Relaxed structures: Pm-3m TmMg(110) on Pm-3m FeRh(110)

2 cells of TmMg(110) on 3 of FeRh(110), with [1-10] along [1-11]; the film is strained by −2.2% and −2.2% in the plane and +1.0% along its normal. The learned potential PET-MAD placed the film on the substrate, for up to three pairs of terminations. DFT then relaxed up to 6 Å on each side of the interface, with the rest of the substrate held and the rest of the film rigid, and the same atoms of each slab alone.

The interface (18 Fe, 10 Mg, 18 Rh and 10 Tm atoms), relaxed in r2SCAN+rVV10:
56
Lattice="2.9844 4.2205 0 -5.9687 4.2205 0 0 0 38.4" pbc="T T F"
Fe -2.984 2.11 7.193
Fe 0 2.11 7.193
Rh -4.477 4.221 7.193
Rh -1.492 4.221 7.193
Rh 1.492 4.221 7.193
Fe -2.984 6.331 7.193
Fe 0 0 9.303
Rh -1.492 2.11 9.303
Rh 1.492 2.11 9.303
Fe -2.984 4.221 9.303
Fe 0 4.221 9.303
Rh -1.492 6.331 9.303
Fe -2.984 2.11 11.414
Fe 0 2.11 11.414
Rh -4.477 4.221 11.414
Rh -1.492 4.221 11.414
Rh 1.492 4.221 11.414
Fe -2.984 6.331 11.414
Rh -1.485 2.109 13.513
Rh 1.484 2.109 13.513
Fe -2.987 4.22 13.522
Fe 0.005 4.223 13.527
Fe 2.979 4.219 13.529
Rh -1.492 6.33 13.513
Fe -2.958 2.1 15.609
Rh -4.465 4.225 15.612
Rh -1.505 4.209 15.61
Rh 1.489 4.213 15.631
Fe -3.012 6.332 15.611
Fe -0.001 2.102 15.662
Rh -1.491 6.327 17.551
Rh -1.523 2.033 17.702
Rh 1.522 2.171 17.711
Fe -5.876 4.237 17.806
Fe -0.097 4.191 17.805
Fe -2.984 4.215 17.854
Mg -1.498 3.162 20.085
Tm 1.489 4.193 20.146
Mg -4.478 5.228 20.084
Tm -1.498 6.303 20.105
Tm -2.987 4.195 22.748
Tm -0.003 2.084 22.807
Mg 0.001 5.252 22.806
Mg -2.992 7.358 22.807
Mg -1.493 3.142 25.456
Tm 1.491 4.197 25.456
Mg -4.478 5.252 25.456
Tm -1.493 6.307 25.456
Mg -0.001 5.254 28.134
Mg -2.985 7.364 28.134
Tm -0.006 2.086 28.225
Tm -2.99 4.196 28.225
Tm 1.486 4.198 30.794
Tm -1.498 6.309 30.794
Mg -1.499 3.144 30.95
Mg -4.483 5.255 30.95

The strained slab of Pm-3m TmMg(110) alone (10 Mg and 10 Tm atoms), relaxed in r2SCAN+rVV10:
20
Lattice="2.9844 4.2205 0 -5.9687 4.2205 0 0 0 25.6" pbc="T T F"
Mg -1.495 3.147 7.244
Mg -4.479 5.257 7.244
Tm 1.49 4.202 7.692
Tm -1.495 6.312 7.692
Tm -0.002 2.092 10.003
Tm -2.987 4.202 10.003
Mg -0.002 5.257 10.263
Mg -2.987 7.367 10.263
Mg -1.494 3.147 12.806
Tm 1.49 4.202 12.806
Mg -4.478 5.258 12.806
Tm -1.494 6.313 12.806
Mg -0.002 5.26 15.485
Mg -2.986 7.37 15.485
Tm -0.007 2.091 15.576
Tm -2.991 4.202 15.576
Tm 1.485 4.204 18.144
Tm -1.499 6.314 18.144
Mg -1.5 3.15 18.301
Mg -4.484 5.26 18.301
